Relaxed surfaces of InO8K15Rb16Cl16 (Cm)

Miller indices refer to the conventional cell with roughly a = 15.6 Å, b = 16.9 Å, c = 14.1 Å, beta = 115.6°. A slab's termination, or an adsorbate's site, needn't be the most stable one. Unless it was free, the lattice is the bulk crystal's, which may come from another functional.

A (130) slab (32 Cl, 2 In, 30 K, 16 O and 32 Rb atoms), relaxed in r2SCAN+rVV10 with the first 60 atoms held:
112
Lattice="13.8591 0 0 -4.255 22.4744 0 0 0 30.4135" pbc="T T F"
K 4.921 21.451 12.281
K -2.109 21.139 12.412
K 1.659 20.372 12.736
In 8.606 20.285 12.773
Cl -0.135 4.08 12.852
Cl 6.805 4.226 12.903
Rb 3.294 4.181 12.973
Rb 10.268 4.285 13.035
O 6.556 19.676 13.03
O -0.567 19.315 13.183
Rb -0.39 11.896 13.319
Rb 6.496 11.868 13.437
Cl 10.006 11.951 13.454
Cl 3.067 11.885 13.594
K -2.771 18.106 13.693
K 4.448 18.115 13.689
K 0.73 17.296 14.035
K 7.765 17.363 14.007
Cl 3.253 0.989 14.221
Cl 10.29 1.148 14.324
Rb 6.873 1.121 14.369
Rb -0.138 0.957 14.541
O 2.992 16.21 14.494
O 9.829 16.056 14.559
Rb 3.064 8.496 14.654
Rb 10.075 8.735 14.657
Cl -0.368 8.785 14.669
Cl 6.454 8.747 14.855
K -1.771 14.965 15.02
K 5.099 14.846 15.07
K 8.64 14.03 15.415
K 1.766 14.124 15.375
Cl 3.033 20.342 15.534
Rb -0.597 20.375 15.732
Rb 6.451 20.537 15.765
Cl 3.566 5.269 15.878
Rb 0.048 5.601 15.875
O 6.435 12.822 15.925
O -0.414 12.965 15.864
Rb 6.859 5.511 16.014
Cl 9.969 20.304 16.001
Cl 10.489 5.63 16.176
K 11.206 11.888 16.319
K 4.347 11.499 16.483
K 0.79 10.906 16.734
K 7.807 10.814 16.773
Cl 6.327 17.223 16.8
Cl -0.503 17.133 16.939
Rb 2.93 17.258 16.999
Rb 9.853 17.177 17.094
O 10.099 9.804 17.199
O 2.79 9.48 17.336
Rb 3.451 2.305 17.357
Rb 10.386 2.429 17.365
Cl 6.954 2.386 17.497
Cl -0.075 2.548 17.529
K -1.482 8.736 17.65
K 5.347 8.424 17.782
In 2.203 7.57 18.142
K 9.116 7.657 18.106
Rb 3.146 2.064 8.177
Rb 10.15 2.164 8.182
Cl 6.617 2.149 8.316
Cl -0.293 1.912 8.542
Cl 6.044 21.532 9.346
Rb 9.474 21.161 9.387
Rb 2.659 21.484 9.377
Cl -0.993 21.53 9.567
K 5.441 4.425 10.022
K 12.54 4.427 10.027
Cl 9.944 17.839 10.174
O 3.427 3.144 10.523
O 10.446 3.297 10.535
Rb 6.498 18.343 10.541
Rb -0.643 18.236 10.671
Cl 3.052 18.357 10.874
K 8.138 2.24 11.016
K 1.283 1.843 11.196
K 11.59 1.181 11.335
K 4.739 1.135 11.371
O 6.961 0.074 11.837
Rb 9.874 15.066 12.003
Rb 2.965 15.16 12.03
O 9.248 22.198 12.061
Cl -0.47 15.115 12.177
Cl 6.347 15.272 12.235
Cl 3.057 13.81 18.161
O 0.189 6.961 18.31
Rb -0.412 14.023 18.349
Cl 9.92 13.957 18.264
Rb 6.448 13.946 18.36
O 6.913 6.604 18.551
K 4.814 5.27 18.921
K 12.019 5.415 19.042
K 1.459 4.515 19.274
K 8.283 4.503 19.327
Cl 6.407 10.785 19.519
Cl -0.401 10.941 19.647
Rb 10.084 10.844 19.688
O 10.613 3.473 19.825
O 3.585 3.281 19.873
Rb 3.03 10.691 19.9
K 5.627 2.098 20.42
K 12.589 2.176 20.397
Cl 10.553 7.638 20.791
Rb 6.704 7.655 21.047
Rb 0.091 7.876 21.066
Cl 3.417 7.941 21.761
Cl -0.181 4.678 21.864
Cl 6.779 4.474 22.025
Rb 3.353 4.644 22.182
Rb 10.274 4.62 22.154
